Relaxed structures from a DFT study of one Li atom on free-standing graphene with a single C vacancy

They can include metastable forms and reference structures, such as a clean host or a free molecule. Learned potentials proposed many of the starting structures, and made any amorphous part.

A slab (C71Li, net moment 1 μB), relaxed in r2SCAN+rVV10:
72
Lattice="14.7285 0 0 -7.3642 12.7552 0 0 0 14" pbc="T T F"
C 4.945 1.434 6.048
C 2.533 1.463 6.038
C 3.734 2.157 6.037
C 3.714 3.567 6.049
C 4.91 0.019 6.056
C 7.355 0 6.097
C 2.458 0.062 6.061
C 0.159 1.26 6.094
C 7.381 1.42 6.092
C 13.583 1.966 6.141
C 1.282 2.1 6.064
C 6.165 2.139 6.065
C 8.61 2.125 6.117
C -1.182 3.442 6.098
C 1.248 3.522 6.065
C 8.61 3.545 6.098
C 11.066 3.515 6.112
C 6.161 3.558 6.071
C 0.012 4.206 6.071
C 2.47 4.245 6.058
C 9.838 4.246 6.096
C 12.305 4.194 6.1
C 4.934 4.271 6.066
C 7.384 4.264 6.086
C -2.45 5.636 6.082
C -0.007 5.637 6.069
C 2.452 5.659 6.075
C 4.919 5.684 6.094
C 7.374 5.685 6.098
C 9.823 5.672 6.087
C -3.683 6.378 6.083
C -1.234 6.356 6.073
C 1.214 6.355 6.078
C 3.676 6.371 6.099
C 6.144 6.396 6.119
C 8.595 6.399 6.096
C -3.709 7.817 6.081
C -1.25 7.783 6.074
C 1.203 7.775 6.099
C 3.66 7.783 6.142
C 8.576 7.828 6.112
C -2.479 8.511 6.072
C -0.026 8.49 6.089
C 2.426 8.484 6.143
C 9.783 8.562 6.098
C -2.488 9.932 6.067
C -0.031 9.911 6.098
C -4.975 10.012 6.096
C -1.255 10.631 6.075
C 1.195 10.617 6.142
C -3.717 10.665 6.068
C 8.493 10.782 6.139
C 1.205 12.035 6.14
C -3.692 12.077 6.063
C -1.239 12.051 6.073
C -6.195 12.264 6.091
C 9.829 1.403 6.17
C 11.074 2.094 6.173
C 6.129 7.812 6.172
C 4.883 8.491 6.197
C 7.349 8.545 6.174
C 2.415 9.899 6.189
C 2.43 12.741 6.194
C 12.294 1.358 6.257
C 4.859 9.895 6.306
C 7.322 9.969 6.257
C 3.634 10.603 6.291
C 3.633 12.017 6.305
C 6.072 10.613 6.439
C 4.862 12.709 6.439
C 5.992 11.964 6.761
Li 0.097 0.057 7.963

A slab (C71Li, net moment 1 μB), relaxed in r2SCAN+rVV10:
72
Lattice="14.7285 0 0 -7.3642 12.7552 0 0 0 14" pbc="T T F"
Li 14.635 0.057 6.021
C -5.992 11.967 7.225
C -6.075 10.616 7.541
C -4.865 12.711 7.556
C 2.431 1.36 7.736
C -4.862 9.897 7.679
C 7.403 9.971 7.715
C -3.637 10.605 7.702
C -3.636 12.019 7.695
C 4.896 1.405 7.837
C 1.141 1.967 7.845
C 3.651 2.096 7.824
C -3.664 7.784 7.845
C 8.596 7.814 7.808
C -4.887 8.493 7.786
C -2.43 8.485 7.842
C 7.375 8.547 7.797
C -2.419 9.901 7.801
C 6.232 10.785 7.832
C -2.434 12.743 7.811
C 7.37 0.002 7.911
C 9.815 0.02 7.947
C 12.267 0.065 7.93
C -0.163 1.259 7.893
C 7.343 1.422 7.923
C 6.114 2.126 7.894
C 13.442 2.101 7.935
C 1.178 3.444 7.883
C -1.251 3.523 7.932
C 3.659 3.517 7.875
C 6.115 3.547 7.904
C 8.564 3.56 7.944
C -0.016 4.207 7.913
C 2.419 4.195 7.878
C 4.886 4.248 7.892
C 12.255 4.246 7.946
C 7.34 4.266 7.917
C 9.79 4.273 7.945
C 0.004 5.638 7.909
C 2.446 5.638 7.886
C -2.455 5.66 7.92
C 4.901 5.675 7.887
C 7.351 5.687 7.89
C 9.806 5.686 7.905
C -3.68 6.373 7.895
C -1.218 6.357 7.906
C 1.23 6.357 7.894
C 3.679 6.38 7.881
C 6.129 6.401 7.879
C 8.581 6.398 7.87
C -1.206 7.777 7.88
C 1.247 7.784 7.892
C 3.706 7.82 7.878
C 6.149 7.83 7.854
C 0.022 8.492 7.884
C 2.475 8.512 7.89
C 4.942 8.564 7.862
C 0.027 9.913 7.884
C 2.484 9.934 7.903
C 4.972 10.014 7.869
C -1.199 10.618 7.85
C 1.251 10.633 7.907
C 3.714 10.667 7.904
C -1.209 12.037 7.864
C 1.235 12.052 7.926
C 3.688 12.079 7.927
C 6.193 12.268 7.888
C 9.78 1.436 7.968
C 12.192 1.465 7.967
C 8.559 2.141 7.953
C 10.991 2.159 7.979
C 11.011 3.569 7.965
